Relaxed structures: P42/mnm IrO2(100) on Cmcm CaAg(001)

6 cells of IrO2(100) on 4 of CaAg(001), with [01-2] along [100]; the film is strained by +3.0% and +2.8% in the plane and −4.1% along its normal. The learned potential PET-MAD placed the film on the substrate, for up to three pairs of terminations. DFT then relaxed up to 6 Å on each side of the interface, with the rest of the substrate held and the rest of the film rigid, and the same atoms of each slab alone.

The interface (20 Ag, 20 Ca, 36 Ir and 72 O atoms), relaxed in r2SCAN+rVV10:
148
Lattice="-7.9589 0 0 0 -11.2761 0 0 0 38.4" pbc="T T F"
Ca -5.97 -7.179 7.646
Ca -1.991 -7.179 7.646
Ca -3.981 -1.54 7.646
Ca -0.001 -1.54 7.646
Ag -5.968 -10.35 7.671
Ag -1.988 -10.35 7.671
Ag -7.957 -4.712 7.671
Ag -3.978 -4.712 7.671
Ca -3.979 -9.668 9.909
Ca 0.001 -9.668 9.909
Ag -3.981 -6.498 9.895
Ag -0.001 -6.498 9.895
Ca -5.969 -4.029 9.909
Ca -1.989 -4.029 9.909
Ag -5.97 -0.86 9.895
Ag -1.991 -0.86 9.895
Ag -5.969 -10.452 12.212
Ag -1.99 -10.452 12.212
Ca -5.969 -7.238 12.212
Ca -1.99 -7.238 12.212
Ag -3.979 -4.814 12.212
Ag 0 -4.814 12.212
Ca -3.979 -1.6 12.212
Ca 0 -1.6 12.212
Ag -0.113 -6.49 14.349
Ca -0.114 -9.562 14.414
Ag -3.045 -11.203 14.548
Ag -5.78 -0.707 14.495
Ag -2.913 -5.646 14.627
Ag -0.613 -1.136 15.21
Ca -3.449 -2.757 15.685
Ca -5.694 -5.174 15.816
Ag -1.834 -7.629 16.086
Ca -4.37 -9.265 16.425
Ca -0.75 -4.284 16.552
Ag -6.843 -10.856 16.682
O -5.069 -3.38 16.951
O -1.746 -2.37 17.099
O -7.237 -5.695 17.395
Ag -3.466 -5.951 17.662
O -1.313 -8.226 18.126
O -3.813 -10.362 18.2
O -6.461 -0.992 18.336
Ca -1.41 -10.73 18.415
Ca -4.259 -1.561 18.387
Ir -6.28 -4.139 18.469
Ir -0.88 -6.27 18.72
Ir -0.182 -2.208 18.714
Ca -6.146 -7.157 18.863
Ir -2.194 -3.593 18.862
Ir -3.135 -8.525 19.049
Ir -5.786 -10.545 19.153
O -2.147 -1.464 19.516
O -5.1 -3.185 19.689
O -7.56 -10.618 19.846
O -7.606 -5.049 19.786
O -2.28 -6.959 19.938
O -4.904 -8.898 19.96
O -2.131 -9.91 20.394
O -4.773 -0.553 20.424
O -7.413 -8.021 20.538
O -4.816 -6.219 20.535
O -7.538 -2.378 20.567
O -2.223 -4.264 20.653
Ir -2.921 -0.347 21.237
Ir -0.297 -9.651 21.32
Ir -5.648 -2.224 21.283
Ir -5.62 -7.833 21.436
Ir -3.018 -5.957 21.392
Ir -0.333 -4.085 21.371
O -6.435 -3.844 22.132
O -3.757 -2.01 22.061
O -1.118 -0.079 22.097
O -6.458 -9.491 22.19
O -3.788 -7.611 22.203
O -1.154 -5.737 22.175
O -3.767 -10.444 22.615
O -1.137 -8.534 22.68
O -6.449 -6.649 22.71
O -3.806 -4.785 22.702
O -1.126 -2.908 22.699
O -6.414 -1.039 22.661
Ir -5.608 -10.672 23.476
Ir -2.952 -8.787 23.484
Ir -0.316 -6.892 23.497
Ir -5.62 -5.002 23.494
Ir -2.969 -3.123 23.47
Ir -0.31 -1.244 23.463
O -7.435 -10.895 24.31
O -4.782 -9.015 24.31
O -2.129 -7.136 24.31
O -7.435 -5.256 24.31
O -4.782 -3.377 24.31
O -2.129 -1.498 24.31
O -2.125 -9.954 24.799
O -7.431 -8.074 24.799
O -4.778 -6.195 24.799
O -2.125 -4.316 24.799
O -7.431 -2.436 24.799
O -4.778 -0.557 24.799
Ir -0.306 -9.709 25.627
Ir -5.612 -7.829 25.627
Ir -2.959 -5.95 25.627
Ir -0.306 -4.071 25.627
Ir -5.612 -2.191 25.627
Ir -2.959 -0.312 25.627
O -6.455 -9.455 26.484
O -3.802 -7.576 26.484
O -1.149 -5.697 26.484
O -6.455 -3.817 26.484
O -3.802 -1.938 26.484
O -1.149 -0.059 26.484
O -3.805 -10.39 26.921
O -1.152 -8.511 26.921
O -6.458 -6.631 26.921
O -3.805 -4.752 26.921
O -1.152 -2.873 26.921
O -6.458 -0.993 26.921
Ir -5.611 -10.65 27.785
Ir -2.958 -8.771 27.785
Ir -0.305 -6.891 27.785
Ir -5.611 -5.012 27.785
Ir -2.958 -3.133 27.785
Ir -0.305 -1.253 27.785
O -7.4 -10.939 28.683
O -4.747 -9.06 28.683
O -2.094 -7.18 28.683
O -7.4 -5.301 28.683
O -4.747 -3.422 28.683
O -2.094 -1.542 28.683
O -2.134 -9.947 29.091
O -7.44 -8.067 29.091
O -4.787 -6.188 29.091
O -2.134 -4.309 29.091
O -7.44 -2.429 29.091
O -4.787 -0.55 29.091
Ir -0.285 -9.748 29.918
Ir -5.591 -7.868 29.918
Ir -2.938 -5.989 29.918
Ir -0.285 -4.11 29.918
Ir -5.591 -2.23 29.918
Ir -2.938 -0.351 29.918
O -1.29 -11.137 30.885
O -6.596 -9.258 30.885
O -3.943 -7.378 30.885
O -1.29 -5.499 30.885
O -6.596 -3.62 30.885
O -3.943 -1.74 30.885

The strained slab of P42/mnm IrO2(100) alone (36 Ir and 72 O atoms), relaxed in r2SCAN+rVV10:
108
Lattice="-7.9589 0 0 0 -11.2761 0 0 0 25.92" pbc="T T F"
O -3.759 -10.016 6.7
O -1.106 -8.137 6.7
O -6.412 -6.257 6.7
O -3.759 -4.378 6.701
O -1.106 -2.499 6.7
O -6.412 -0.619 6.7
Ir -5.474 -10.408 7.609
Ir -2.822 -8.528 7.609
Ir -0.168 -6.649 7.609
Ir -5.474 -4.77 7.609
Ir -2.821 -2.89 7.609
Ir -0.168 -1.011 7.609
O -7.326 -10.605 8.409
O -4.674 -8.726 8.409
O -2.021 -6.847 8.409
O -7.326 -4.967 8.409
O -4.673 -3.088 8.409
O -2.02 -1.208 8.409
O -1.989 -9.712 8.872
O -7.295 -7.833 8.872
O -4.642 -5.953 8.872
O -1.989 -4.074 8.872
O -7.295 -2.195 8.872
O -4.642 -0.316 8.872
Ir -0.185 -9.443 9.738
Ir -5.491 -7.564 9.738
Ir -2.838 -5.684 9.738
Ir -0.185 -3.805 9.738
Ir -5.491 -1.926 9.738
Ir -2.838 -0.046 9.738
O -1.026 -11.065 10.582
O -6.332 -9.185 10.582
O -3.679 -7.306 10.582
O -1.026 -5.427 10.582
O -6.332 -3.548 10.582
O -3.679 -1.668 10.582
O -3.683 -10.119 11.046
O -1.031 -8.24 11.046
O -6.337 -6.361 11.046
O -3.683 -4.481 11.046
O -1.031 -2.602 11.046
O -6.336 -0.723 11.046
Ir -5.496 -10.373 11.891
Ir -2.843 -8.494 11.891
Ir -0.19 -6.615 11.891
Ir -5.496 -4.736 11.891
Ir -2.843 -2.856 11.891
Ir -0.19 -0.977 11.891
O -7.316 -10.618 12.718
O -4.663 -8.738 12.718
O -2.01 -6.859 12.718
O -7.316 -4.98 12.718
O -4.663 -3.1 12.718
O -2.01 -1.221 12.718
O -2.006 -9.677 13.207
O -7.312 -7.798 13.207
O -4.659 -5.918 13.207
O -2.006 -4.039 13.207
O -7.312 -2.16 13.207
O -4.659 -0.28 13.207
Ir -0.187 -9.432 14.035
Ir -5.493 -7.553 14.035
Ir -2.84 -5.673 14.035
Ir -0.187 -3.794 14.035
Ir -5.493 -1.915 14.035
Ir -2.84 -0.035 14.035
O -1.03 -11.058 14.893
O -6.336 -9.179 14.893
O -3.683 -7.299 14.893
O -1.03 -5.42 14.893
O -6.336 -3.541 14.893
O -3.683 -1.661 14.893
O -3.686 -10.114 15.329
O -1.033 -8.234 15.329
O -6.339 -6.355 15.329
O -3.686 -4.476 15.329
O -1.033 -2.596 15.329
O -6.339 -0.717 15.329
Ir -5.492 -10.373 16.193
Ir -2.839 -8.494 16.193
Ir -0.186 -6.615 16.193
Ir -5.492 -4.735 16.193
Ir -2.839 -2.856 16.193
Ir -0.186 -0.977 16.193
O -7.28 -10.662 17.091
O -4.627 -8.783 17.091
O -1.974 -6.904 17.091
O -7.28 -5.024 17.091
O -4.627 -3.145 17.091
O -1.974 -1.266 17.091
O -2.015 -9.67 17.5
O -7.321 -7.791 17.5
O -4.668 -5.911 17.5
O -2.015 -4.032 17.5
O -7.321 -2.153 17.5
O -4.668 -0.273 17.5
Ir -0.165 -9.471 18.326
Ir -5.471 -7.592 18.326
Ir -2.818 -5.712 18.326
Ir -0.165 -3.833 18.326
Ir -5.471 -1.954 18.326
Ir -2.818 -0.074 18.326
O -1.171 -10.86 19.293
O -6.477 -8.981 19.293
O -3.824 -7.102 19.293
O -1.171 -5.222 19.293
O -6.477 -3.343 19.293
O -3.824 -1.464 19.293
